Relaxed structures from a DFT study of monolayer MoS2 on a polar monolayer of CuBiP2S6; 2×2 on 1×1 cells, the polar layer strained to fit

They can include metastable forms, forms that only their symmetry keeps from distorting, and reference structures, such as a clean host or a free molecule. Many lattices were held, and may come from another functional.

A free-standing sheet (1 Bi, 1 Cu, 2 P and 6 S atoms), relaxed in r2SCAN+rVV10 with the lattice free:
10
Lattice="5.4127 -3.125 0 5.4127 3.125 0 0 0 18" pbc="T T F"
S 5.187 -1.199 7.275
S 1.781 -0.768 7.275
S 3.857 1.966 7.275
P 0 0 7.827
Bi 7.217 0 8.722
P 0 0 10.082
Cu 3.608 0 10.356
S 7.074 -2.107 10.725
S 9.113 0.93 10.725
S 5.464 1.177 10.725

A free-standing sheet (1 Bi, 1 Cu, 2 P and 6 S atoms), relaxed in r2SCAN+rVV10:
10
Lattice="5.4927 -3.1712 0 5.4927 3.1712 0 0 0 18" pbc="T T F"
S 5.319 -1.235 7.285
S 1.764 -0.818 7.285
S 3.903 2.053 7.285
P 0 0 7.837
Bi 7.324 0 8.751
P 0 0 10.083
Cu 3.662 0 10.331
S 7.181 -2.178 10.71
S 9.281 0.966 10.71
S 5.508 1.213 10.71

A free-standing sheet (1 Bi, 1 Cu, 2 P and 6 S atoms), relaxed in rev-vdW-DF2 with the lattice free:
10
Lattice="5.4243 -3.1317 0 5.4243 3.1317 0 0 0 18" pbc="T T F"
S 5.163 -1.19 7.266
S 1.812 -0.745 7.266
S 3.873 1.935 7.266
P 0 0 7.81
Bi 7.232 0 8.699
P 0 0 10.083
Cu 3.616 0 10.385
S 7.089 -2.083 10.738
S 9.108 0.917 10.738
S 5.5 1.166 10.738

A free-standing sheet (1 Bi, 1 Cu, 2 P and 6 S atoms), relaxed in rev-vdW-DF2:
10
Lattice="5.4788 -3.1632 0 5.4788 3.1632 0 0 0 18" pbc="T T F"
S 5.249 -1.214 7.271
S 1.803 -0.775 7.271
S 3.906 1.989 7.271
P 0 0 7.814
Bi 7.305 0 8.715
P 0 0 10.081
Cu 3.653 0 10.372
S 7.161 -2.13 10.726
S 9.222 0.941 10.726
S 5.532 1.189 10.726

A free-standing sheet (1 Bi, 1 Cu, 4 Mo, 2 P and 14 S atoms), loosely relaxed in rev-vdW-DF2:
22
Lattice="5.4788 -3.1632 0 5.4788 3.1632 0 0 0 24" pbc="T T F"
S 5.741 -1.187 7.05
S 9.115 -0.761 7.05
S 7.059 1.948 7.05
P 7.305 0 7.588
Bi 3.653 0 8.474
P 7.305 0 9.858
Cu 0 0 10.189
S 7.378 -1.979 10.499
S 5.555 0.927 10.499
S 8.982 1.052 10.499
S 6.383 -1.578 13.819
S 3.653 0 13.808
S 9.132 -0.009 13.819
S 6.4 1.587 13.819
Mo 2.744 -1.583 15.388
Mo 0 0 15.392
Mo 5.478 0.004 15.388
Mo 2.736 1.578 15.388
S 6.389 -1.579 16.96
S 3.653 0 16.958
S 9.13 -0.004 16.96
S 6.396 1.583 16.96

A free-standing sheet (1 Bi, 1 Cu, 4 Mo, 2 P and 14 S atoms), loosely relaxed in rev-vdW-DF2:
22
Lattice="5.4788 -3.1632 0 5.4788 3.1632 0 0 0 24" pbc="T T F"
S 5.731 -1.176 7.091
S 9.11 -0.775 7.091
S 7.074 1.951 7.091
P 7.305 0 7.63
Bi 3.653 0 8.536
P 7.305 0 9.894
Cu 0 0 10.228
S 7.364 -1.969 10.552
S 5.57 0.933 10.552
S 8.981 1.036 10.552
S 4.575 -1.578 13.775
S 1.825 -0.01 13.775
S 7.305 0 13.771
S 4.558 1.588 13.775
Mo 6.396 -1.584 15.346
Mo 3.653 0 15.345
Mo 9.131 0.005 15.346
Mo 6.388 1.579 15.346
S 4.569 -1.579 16.916
S 1.827 -0.004 16.916
S 7.305 0 16.917
S 4.562 1.583 16.916

A free-standing sheet (1 Bi, 1 Cu, 4 Mo, 2 P and 14 S atoms), loosely relaxed in rev-vdW-DF2:
22
Lattice="5.4788 -3.1632 0 5.4788 3.1632 0 0 0 24" pbc="T T F"
S 5.735 -1.178 6.996
S 9.11 -0.771 6.996
S 7.07 1.949 6.996
P 7.305 0 7.538
Bi 3.653 0 8.432
P 7.305 0 9.808
Cu 0 0 10.135
S 7.362 -1.976 10.449
S 5.565 0.939 10.449
S 8.988 1.038 10.449
S 2.732 -1.577 13.864
S 0 0 13.853
S 5.479 -0.009 13.864
S 2.747 1.586 13.864
Mo 4.562 -1.584 15.433
Mo 1.826 0.004 15.433
Mo 7.305 0 15.435
Mo 4.569 1.58 15.433
S 2.737 -1.579 17.005
S 0 0 17.002
S 5.478 -0.004 17.005
S 2.743 1.583 17.005

A free-standing sheet (1 Bi, 1 Cu, 4 Mo, 2 P and 14 S atoms), loosely relaxed in rev-vdW-DF2:
22
Lattice="5.4788 -3.1632 0 5.4788 3.1632 0 0 0 24" pbc="T T F"
S 5.734 -1.177 6.998
S 9.11 -0.772 6.998
S 7.071 1.949 6.998
P 7.305 0 7.541
Bi 3.653 0 8.435
P 7.305 0 9.809
Cu 0 0 10.141
S 7.361 -1.975 10.452
S 5.566 0.939 10.452
S 8.987 1.036 10.452
S 2.732 -1.576 13.862
S 0 0 13.851
S 5.478 -0.009 13.862
S 2.748 1.585 13.862
Mo 6.395 -1.584 15.43
Mo 3.653 0 15.434
Mo 9.131 0.004 15.43
Mo 6.388 1.58 15.43
S 8.221 -1.579 17.003
S 0 0 16.999
S 5.48 -0.003 17.003
S 8.214 1.582 17.003

A free-standing sheet (1 Bi, 1 Cu, 4 Mo, 2 P and 14 S atoms), loosely relaxed in rev-vdW-DF2:
22
Lattice="5.4788 -3.1632 0 5.4788 3.1632 0 0 0 24" pbc="T T F"
S 5.742 -1.188 7.042
S 9.115 -0.76 7.042
S 7.058 1.948 7.042
P 7.305 0 7.58
Bi 3.653 0 8.464
P 7.305 0 9.851
Cu 0 0 10.183
S 7.379 -1.979 10.49
S 5.554 0.926 10.49
S 8.983 1.053 10.49
S 6.383 -1.578 13.826
S 3.653 0 13.816
S 9.133 -0.009 13.826
S 6.399 1.588 13.826
Mo 4.561 -1.583 15.395
Mo 1.827 0.005 15.395
Mo 7.305 0 15.395
Mo 4.569 1.578 15.395
S 6.389 -1.579 16.966
S 3.653 0 16.966
S 9.131 -0.004 16.966
S 6.395 1.583 16.966

A free-standing sheet (1 Bi, 1 Cu, 4 Mo, 2 P and 14 S atoms), relaxed in r2SCAN+rVV10:
22
Lattice="5.4927 -3.1712 0 5.4927 3.1712 0 0 0 24" pbc="T T F"
S 5.735 -1.122 7.092
S 9.089 -0.815 7.092
S 7.146 1.937 7.092
P 7.324 0 7.641
Bi 3.662 0 8.552
P 7.324 0 9.887
Cu 0 0 10.212
S 7.351 -1.956 10.523
S 5.616 0.954 10.523
S 9.003 1.002 10.523
S 4.585 -1.581 13.791
S 1.831 -0.009 13.791
S 7.324 0 13.788
S 4.569 1.59 13.791
Mo 2.75 -1.588 15.348
Mo 0 0 15.35
Mo 5.493 0.004 15.348
Mo 2.743 1.584 15.348
S 4.58 -1.584 16.907
S 1.831 -0.004 16.907
S 7.324 0 16.907
S 4.574 1.587 16.907

A free-standing sheet (1 Bi, 1 Cu, 4 Mo, 2 P and 14 S atoms), loosely relaxed in rev-vdW-DF2:
22
Lattice="5.4788 -3.1632 0 5.4788 3.1632 0 0 0 24" pbc="T T F"
S 3.709 -1.977 7.091
S 1.912 0.94 7.091
S 5.337 1.038 7.091
Cu 7.305 0 7.446
P 3.653 0 7.728
Bi 0 0 9.115
P 3.653 0 9.994
S 2.09 -1.185 10.543
S 5.46 -0.761 10.543
S 3.407 1.946 10.543
S 6.401 -1.587 13.778
S 3.653 0 13.776
S 9.131 0.01 13.778
S 6.383 1.576 13.778
Mo 2.735 -1.579 15.349
Mo 0 0 15.349
Mo 5.479 -0.005 15.349
Mo 2.744 1.584 15.349
S 6.396 -1.584 16.92
S 3.653 0 16.92
S 9.131 0.004 16.92
S 6.388 1.579 16.92

A free-standing sheet (1 Bi, 1 Cu, 4 Mo, 2 P and 14 S atoms), loosely relaxed in rev-vdW-DF2:
22
Lattice="5.4788 -3.1632 0 5.4788 3.1632 0 0 0 24" pbc="T T F"
S 3.712 -1.978 7.041
S 1.91 0.938 7.041
S 5.336 1.04 7.041
Cu 7.305 0 7.39
P 3.653 0 7.678
Bi 0 0 9.064
P 3.653 0 9.947
S 2.099 -1.211 10.473
S 5.478 -0.74 10.473
S 3.381 1.951 10.473
S 4.559 -1.588 13.827
S 1.824 0.009 13.827
S 7.305 0 13.821
S 4.575 1.579 13.827
Mo 6.388 -1.579 15.398
Mo 3.653 0 15.396
Mo 9.131 -0.004 15.398
Mo 6.396 1.583 15.398
S 4.562 -1.583 16.968
S 1.827 0.004 16.968
S 7.305 0 16.968
S 4.569 1.579 16.968

A free-standing sheet (1 Bi, 1 Cu, 4 Mo, 2 P and 14 S atoms), loosely relaxed in rev-vdW-DF2:
22
Lattice="5.4788 -3.1632 0 5.4788 3.1632 0 0 0 24" pbc="T T F"
S 3.704 -1.974 6.992
S 1.918 0.942 6.992
S 5.336 1.031 6.992
Cu 7.305 0 7.352
P 3.653 0 7.637
Bi 0 0 8.998
P 3.653 0 9.908
S 2.073 -1.168 10.453
S 5.454 -0.784 10.453
S 3.431 1.952 10.453
S 8.212 -1.584 13.871
S 0 0 13.859
S 5.48 0.007 13.871
S 8.224 1.577 13.871
Mo 4.569 -1.581 15.439
Mo 1.825 -0.003 15.439
Mo 7.305 0 15.443
Mo 4.563 1.584 15.439
S 2.742 -1.582 17.011
S 0 0 17.009
S 5.477 0.003 17.011
S 2.738 1.579 17.011

A free-standing sheet (1 Bi, 1 Cu, 4 Mo, 2 P and 14 S atoms), loosely relaxed in rev-vdW-DF2:
22
Lattice="5.4788 -3.1632 0 5.4788 3.1632 0 0 0 24" pbc="T T F"
S 3.713 -1.978 7.047
S 1.909 0.937 7.047
S 5.336 1.042 7.047
Cu 7.305 0 7.395
P 3.653 0 7.683
Bi 0 0 9.073
P 3.653 0 9.951
S 2.102 -1.214 10.477
S 5.479 -0.736 10.477
S 3.376 1.95 10.477
S 4.559 -1.588 13.823
S 1.824 0.009 13.823
S 7.305 0 13.815
S 4.574 1.579 13.823
Mo 2.736 -1.58 15.392
Mo 0 0 15.396
Mo 5.479 -0.004 15.392
Mo 2.743 1.584 15.392
S 4.562 -1.582 16.964
S 1.828 0.004 16.964
S 7.305 0 16.962
S 4.568 1.579 16.964

A free-standing sheet (1 Bi, 1 Cu, 4 Mo, 2 P and 14 S atoms), loosely relaxed in rev-vdW-DF2:
22
Lattice="5.4788 -3.1632 0 5.4788 3.1632 0 0 0 24" pbc="T T F"
S 3.704 -1.974 6.986
S 1.918 0.942 6.986
S 5.336 1.031 6.986
Cu 7.305 0 7.345
P 3.653 0 7.631
Bi 0 0 8.992
P 3.653 0 9.903
S 2.073 -1.169 10.445
S 5.455 -0.783 10.445
S 3.429 1.952 10.445
S 8.212 -1.584 13.877
S 0 0 13.865
S 5.48 0.007 13.877
S 8.223 1.577 13.877
Mo 6.389 -1.581 15.445
Mo 3.653 0 15.446
Mo 9.132 -0.003 15.445
Mo 6.394 1.584 15.445
S 2.742 -1.583 17.016
S 0 0 17.016
S 5.479 0.003 17.016
S 2.737 1.58 17.016

A free-standing sheet (1 Bi, 1 Cu, 4 Mo, 2 P and 14 S atoms), relaxed in r2SCAN+rVV10:
22
Lattice="5.4927 -3.1712 0 5.4927 3.1712 0 0 0 24" pbc="T T F"
S 3.68 -1.961 7.079
S 1.955 0.965 7.079
S 5.351 0.996 7.079
Cu 7.324 0 7.458
P 3.662 0 7.702
Bi 0 0 9.047
P 3.662 0 9.947
S 2.077 -1.124 10.504
S 5.427 -0.811 10.504
S 3.481 1.934 10.504
S 6.416 -1.592 13.807
S 3.662 0 13.806
S 9.156 0.01 13.807
S 6.399 1.582 13.807
Mo 4.581 -1.583 15.365
Mo 1.831 -0.004 15.365
Mo 7.324 0 15.364
Mo 4.573 1.588 15.365
S 6.412 -1.587 16.923
S 3.662 0 16.924
S 9.154 0.004 16.923
S 6.405 1.583 16.923

A free-standing sheet (1 Bi, 1 Cu, 4 Mo, 2 P and 14 S atoms), relaxed in rev-vdW-DF2:
22
Lattice="5.4788 -3.1632 0 5.4788 3.1632 0 0 0 24" pbc="T T F"
S 5.732 -1.176 7.095
S 9.11 -0.774 7.095
S 7.073 1.95 7.095
P 7.305 0 7.635
Bi 3.653 0 8.538
P 7.305 0 9.9
Cu 0 0 10.249
S 7.367 -1.97 10.558
S 5.568 0.931 10.558
S 8.98 1.038 10.558
S 4.574 -1.577 13.77
S 1.827 -0.01 13.77
S 7.305 0 13.766
S 4.557 1.586 13.77
Mo 8.214 -1.583 15.34
Mo 0 0 15.341
Mo 5.479 0.005 15.34
Mo 8.222 1.579 15.34
S 4.569 -1.579 16.912
S 1.826 -0.004 16.912
S 7.305 0 16.911
S 4.562 1.583 16.912

A free-standing sheet (1 Bi, 1 Cu, 4 Mo, 2 P and 14 S atoms), relaxed in rev-vdW-DF2:
22
Lattice="5.4788 -3.1632 0 5.4788 3.1632 0 0 0 24" pbc="T T F"
S 3.708 -1.977 7.088
S 1.913 0.94 7.088
S 5.336 1.037 7.088
Cu 7.305 0 7.445
P 3.653 0 7.726
Bi 0 0 9.108
P 3.653 0 9.993
S 2.087 -1.18 10.544
S 5.458 -0.766 10.544
S 3.413 1.946 10.544
S 6.399 -1.588 13.779
S 3.653 0 13.778
S 9.133 0.01 13.779
S 6.383 1.578 13.779
Mo 7.305 0 15.349
Mo 4.569 -1.579 15.351
Mo 1.827 -0.005 15.351
Mo 4.562 1.584 15.351
S 6.396 -1.583 16.921
S 3.653 0 16.922
S 9.131 0.004 16.921
S 6.389 1.579 16.921

A free-standing sheet (1 Bi, 1 Cu, 2 P and 6 S atoms), relaxed in optB86b-vdW with the lattice free:
10
Lattice="5.4159 -3.1269 0 5.4159 3.1269 0 0 0 18" pbc="T T F"
S 5.153 -1.185 7.269
S 1.813 -0.743 7.269
S 3.866 1.929 7.269
P 0 0 7.812
Bi 7.221 0 8.704
P 0 0 10.083
Cu 3.611 0 10.366
S 7.08 -2.079 10.739
S 9.092 0.917 10.739
S 5.492 1.162 10.739

A free-standing sheet (1 Bi, 1 Cu, 2 P and 6 S atoms), relaxed in optB86b-vdW:
10
Lattice="5.4751 -3.1611 0 5.4751 3.1611 0 0 0 18" pbc="T T F"
S 5.245 -1.212 7.273
S 1.803 -0.776 7.273
S 3.902 1.987 7.273
P 0 0 7.815
Bi 7.3 0 8.719
P 0 0 10.079
Cu 3.65 0 10.348
S 7.159 -2.13 10.723
S 9.216 0.943 10.723
S 5.526 1.187 10.723

A free-standing sheet (1 Bi, 1 Cu, 4 Mo, 2 P and 14 S atoms), relaxed in optB86b-vdW:
22
Lattice="5.4751 -3.1611 0 5.4751 3.1611 0 0 0 24" pbc="T T F"
S 5.727 -1.175 7.091
S 9.105 -0.775 7.091
S 7.069 1.95 7.091
P 7.3 0 7.629
Bi 3.65 0 8.535
P 7.3 0 9.892
Cu 0 0 10.22
S 7.36 -1.97 10.549
S 5.564 0.933 10.549
S 8.976 1.037 10.549
S 4.571 -1.576 13.772
S 1.825 -0.009 13.772
S 7.3 0 13.768
S 4.554 1.585 13.772
Mo 8.209 -1.582 15.343
Mo 0 0 15.344
Mo 5.476 0.004 15.343
Mo 8.216 1.578 15.343
S 4.566 -1.578 16.914
S 1.825 -0.004 16.914
S 7.3 0 16.914
S 4.559 1.582 16.914

A free-standing sheet (1 Bi, 1 Cu, 4 Mo, 2 P and 14 S atoms), relaxed in optB86b-vdW:
22
Lattice="5.4751 -3.1611 0 5.4751 3.1611 0 0 0 24" pbc="T T F"
S 3.703 -1.977 7.086
S 1.912 0.942 7.086
S 5.335 1.034 7.086
Cu 7.3 0 7.463
P 3.65 0 7.723
Bi 0 0 9.099
P 3.65 0 9.987
S 2.083 -1.18 10.536
S 5.455 -0.767 10.536
S 3.411 1.947 10.536
S 6.395 -1.587 13.78
S 3.65 0 13.779
S 9.127 0.01 13.78
S 6.378 1.577 13.78
Mo 4.566 -1.578 15.352
Mo 1.825 -0.005 15.352
Mo 7.3 0 15.35
Mo 4.559 1.583 15.352
S 6.391 -1.582 16.923
S 3.65 0 16.924
S 9.125 0.004 16.923
S 6.385 1.578 16.923
